Relaxed crystal structures

Ag2ZnGeS4 (I-4), relaxed in r2SCAN:
{"group": "I-4", "cell": {"a": 5.744, "c": 10.411}, "sites": [["Ag", "2a", 0, 0, 0], ["Ag", "2c", 0, 0.5, 0.25], ["Zn", "2b", 0, 0, 0.5], ["Ge", "2d", 0, 0.5, 0.75], ["S", "8g", 0.2101, 0.2598, 0.6275]]}

Li2MgGeS4 (Pmn21), relaxed in r2SCAN:
{"group": "Pmn2_1", "cell": {"a": 7.673, "b": 6.866, "c": 6.315}, "sites": [["Li", "4b", 0.2456, 0.331, 0], ["Mg", "2a", 0.5, 0.8513, -0.0031], ["Ge", "2a", 0, 0.8293, 0.0028], ["S", "4b", 0.2344, 0.6717, 0.8856], ["S", "2a", 0, 0.1343, 0.8878], ["S", "2a", 0.5, 0.1808, 0.854]]}

Li2SrGeS4 (I-42m), relaxed in r2SCAN:
{"group": "I-42m", "cell": {"a": 6.564, "c": 7.82}, "sites": [["Li", "4d", 0, 0.5, 0.25], ["Sr", "2a", 0, 0, 0], ["Ge", "2b", 0, 0, 0.5], ["S", "8i", 0.1957, 0.1957, 0.3377]]}

Li2MgGeS4 (Pc), relaxed in r2SCAN:
{"group": "Pn", "cell": {"a": 7.929, "b": 6.699, "c": 6.314, "beta": 90.24}, "sites": [["Li", "2a", 0.75, 0.3237, 0], ["Li", "2a", 0.4959, 0.8454, -0.0057], ["Mg", "2a", 0.242, 0.3239, -0.0009], ["Ge", "2a", -0.0044, 0.8252, 0.0018], ["S", "2a", 0.2266, 0.6738, 0.8846], ["S", "2a", 0.7634, 0.6728, 0.8886], ["S", "2a", -0.0064, 0.137, 0.8834], ["S", "2a", 0.4986, 0.182, 0.8534]]}

Na2MgGeS4 (Pc), relaxed in r2SCAN:
{"group": "Pn", "cell": {"a": 8.991, "b": 6.73, "c": 6.465, "beta": 89.88}, "sites": [["Na", "2a", 0.75, 0.3108, 0], ["Na", "2a", 0.491, 0.8239, -0.004], ["Mg", "2a", 0.2422, 0.3106, 0.0154], ["Ge", "2a", -0.005, 0.8154, 0.0215], ["S", "2a", 0.2015, 0.6613, 0.921], ["S", "2a", 0.7841, 0.7017, 0.8907], ["S", "2a", 0.0147, 0.133, 0.93], ["S", "2a", 0.478, 0.2139, 0.8625]]}

Li2MgGeS4 (I-4), relaxed in r2SCAN:
{"group": "I-4", "cell": {"a": 5.624, "c": 10.577}, "sites": [["Li", "2a", 0, 0, 0], ["Li", "2c", 0, 0.5, 0.25], ["Mg", "2b", 0, 0, 0.5], ["Ge", "2d", 0, 0.5, 0.75], ["S", "8g", 0.2322, 0.2729, 0.6301]]}

K2MgGeS4 (I-4), relaxed in r2SCAN:
{"group": "I-4", "cell": {"a": 7.074, "c": 8.421}, "sites": [["K", "2a", 0, 0, 0], ["K", "2c", 0, 0.5, 0.25], ["Mg", "2b", 0, 0, 0.5], ["Ge", "2d", 0, 0.5, 0.75], ["S", "8g", 0.1526, 0.2784, 0.6133]]}
